Relaxed surfaces of Mg3Ga2PbPt6 (I4/mmm)

Miller indices refer to the conventional cell with roughly a = 4.1 Å, c = 46.9 Å. A slab's termination, or an adsorbate's site, needn't be the most stable one. Unless it was free, the lattice is the bulk crystal's, which may come from another functional.

A (001) slab (4 Ga, 6 Mg, 2 Pb and 12 Pt atoms), relaxed in RPBE:
24
Lattice="4.0723 0 0 0 4.0723 0 0 0 36.684" pbc="T T F"
Pb 0 0 7.03
Pt 2.036 0 9.078
Pt 0 2.036 9.078
Ga 0 0 10.877
Mg 2.036 2.036 10.85
Pt 2.036 0 12.722
Pt 0 2.036 12.722
Ga 0 0 14.587
Mg 2.036 2.036 14.575
Pt 2.036 0 16.406
Pt 0 2.036 16.406
Mg 0 0 18.342
Mg 2.036 2.036 18.342
Pt 2.036 0 20.279
Pt 0 2.036 20.279
Ga 0 0 22.097
Mg 2.036 2.036 22.109
Pt 2.036 0 23.962
Pt 0 2.036 23.962
Ga 0 0 25.807
Mg 2.036 2.036 25.834
Pt 2.036 0 27.606
Pt 0 2.036 27.606
Pb 0 0 29.654

A (001) slab with Cl added as an adsorbate (1 Cl, 8 Ga, 12 Mg, 4 Pb and 24 Pt atoms), relaxed in RPBE with the first 42 atoms held:
49
Lattice="4.0723 4.0723 0 -4.0723 4.0723 0 0 0 36.684" pbc="T T F"
Pb 0 0 5.78
Pb 0 4.072 5.78
Pt 0 2.036 7.828
Pt -2.036 4.072 7.828
Pt 2.036 4.072 7.828
Pt 0 6.108 7.828
Ga 0 0 9.627
Mg -2.036 2.036 9.6
Mg 2.036 2.036 9.6
Ga 0 4.072 9.627
Pt 0 2.036 11.472
Pt -2.036 4.072 11.472
Pt 2.036 4.072 11.472
Pt 0 6.108 11.472
Ga 0 0 13.337
Mg -2.036 2.036 13.325
Mg 2.036 2.036 13.325
Ga 0 4.072 13.337
Pt 0 2.036 15.156
Pt -2.036 4.072 15.156
Pt 2.036 4.072 15.156
Pt 0 6.108 15.156
Mg 0 0 17.092
Mg -2.036 2.036 17.092
Mg 2.036 2.036 17.092
Mg 0 4.072 17.092
Pt 0 2.036 19.029
Pt -2.036 4.072 19.029
Pt 2.036 4.072 19.029
Pt 0 6.108 19.029
Ga 0 0 20.847
Ga 0 4.072 20.847
Mg -2.036 2.036 20.859
Mg 2.036 2.036 20.859
Pt 0 2.036 22.712
Pt -2.036 4.072 22.712
Pt 2.036 4.072 22.712
Pt 0 6.108 22.712
Ga 0 0 24.557
Mg -2.036 2.036 24.584
Mg 2.036 2.036 24.584
Ga 0 4.072 24.557
Pt 0.011 2.036 26.335
Pt -2.036 4.083 26.335
Pt 2.036 4.061 26.335
Pt -0.011 6.108 26.335
Pb 0 0 28.488
Pb 0 4.072 28.488
Cl -2.036 2.036 29.978

A (001) slab with Cl added as an adsorbate (1 Cl, 8 Ga, 12 Mg, 4 Pb and 24 Pt atoms), relaxed in RPBE with the first 42 atoms held:
49
Lattice="4.0723 4.0723 0 -4.0723 4.0723 0 0 0 36.684" pbc="T T F"
Pb 0 0 5.78
Pb 0 4.072 5.78
Pt 0 2.036 7.828
Pt -2.036 4.072 7.828
Pt 2.036 4.072 7.828
Pt 0 6.108 7.828
Ga 0 0 9.627
Mg -2.036 2.036 9.6
Mg 2.036 2.036 9.6
Ga 0 4.072 9.627
Pt 0 2.036 11.472
Pt -2.036 4.072 11.472
Pt 2.036 4.072 11.472
Pt 0 6.108 11.472
Ga 0 0 13.337
Mg -2.036 2.036 13.325
Mg 2.036 2.036 13.325
Ga 0 4.072 13.337
Pt 0 2.036 15.156
Pt -2.036 4.072 15.156
Pt 2.036 4.072 15.156
Pt 0 6.108 15.156
Mg 0 0 17.092
Mg -2.036 2.036 17.092
Mg 2.036 2.036 17.092
Mg 0 4.072 17.092
Pt 0 2.036 19.029
Pt -2.036 4.072 19.029
Pt 2.036 4.072 19.029
Pt 0 6.108 19.029
Ga 0 0 20.847
Ga 0 4.072 20.847
Mg -2.036 2.036 20.859
Mg 2.036 2.036 20.859
Pt 0 2.036 22.712
Pt -2.036 4.072 22.712
Pt 2.036 4.072 22.712
Pt 0 6.108 22.712
Ga 0 0 24.557
Mg -2.036 2.036 24.584
Mg 2.036 2.036 24.584
Ga 0 4.072 24.557
Pt 0 2.036 26.304
Pt 0 6.108 26.348
Pt -2.036 4.072 26.364
Pt 2.036 4.072 26.364
Pb 0 4.109 28.478
Pb 0 8.108 28.478
Cl 0 6.108 30.536

A (001) slab with Cl added as an adsorbate (1 Cl, 8 Ga, 12 Mg, 4 Pb and 24 Pt atoms), relaxed in RPBE with the first 42 atoms held:
49
Lattice="4.0723 4.0723 0 -4.0723 4.0723 0 0 0 36.684" pbc="T T F"
Pb 0 0 5.78
Pb 0 4.072 5.78
Pt 0 2.036 7.828
Pt -2.036 4.072 7.828
Pt 2.036 4.072 7.828
Pt 0 6.108 7.828
Ga 0 0 9.627
Mg -2.036 2.036 9.6
Mg 2.036 2.036 9.6
Ga 0 4.072 9.627
Pt 0 2.036 11.472
Pt -2.036 4.072 11.472
Pt 2.036 4.072 11.472
Pt 0 6.108 11.472
Ga 0 0 13.337
Mg -2.036 2.036 13.325
Mg 2.036 2.036 13.325
Ga 0 4.072 13.337
Pt 0 2.036 15.156
Pt -2.036 4.072 15.156
Pt 2.036 4.072 15.156
Pt 0 6.108 15.156
Mg 0 0 17.092
Mg -2.036 2.036 17.092
Mg 2.036 2.036 17.092
Mg 0 4.072 17.092
Pt 0 2.036 19.029
Pt -2.036 4.072 19.029
Pt 2.036 4.072 19.029
Pt 0 6.108 19.029
Ga 0 0 20.847
Ga 0 4.072 20.847
Mg -2.036 2.036 20.859
Mg 2.036 2.036 20.859
Pt 0 2.036 22.712
Pt -2.036 4.072 22.712
Pt 2.036 4.072 22.712
Pt 0 6.108 22.712
Ga 0 0 24.557
Mg -2.036 2.036 24.584
Mg 2.036 2.036 24.584
Ga 0 4.072 24.557
Pt 0 2.048 26.356
Pt -2.024 4.072 26.356
Pt 2.024 4.072 26.356
Pt 0 6.096 26.356
Pb 0 0 28.408
Pb 0 4.072 28.447
Cl 0 0 30.983
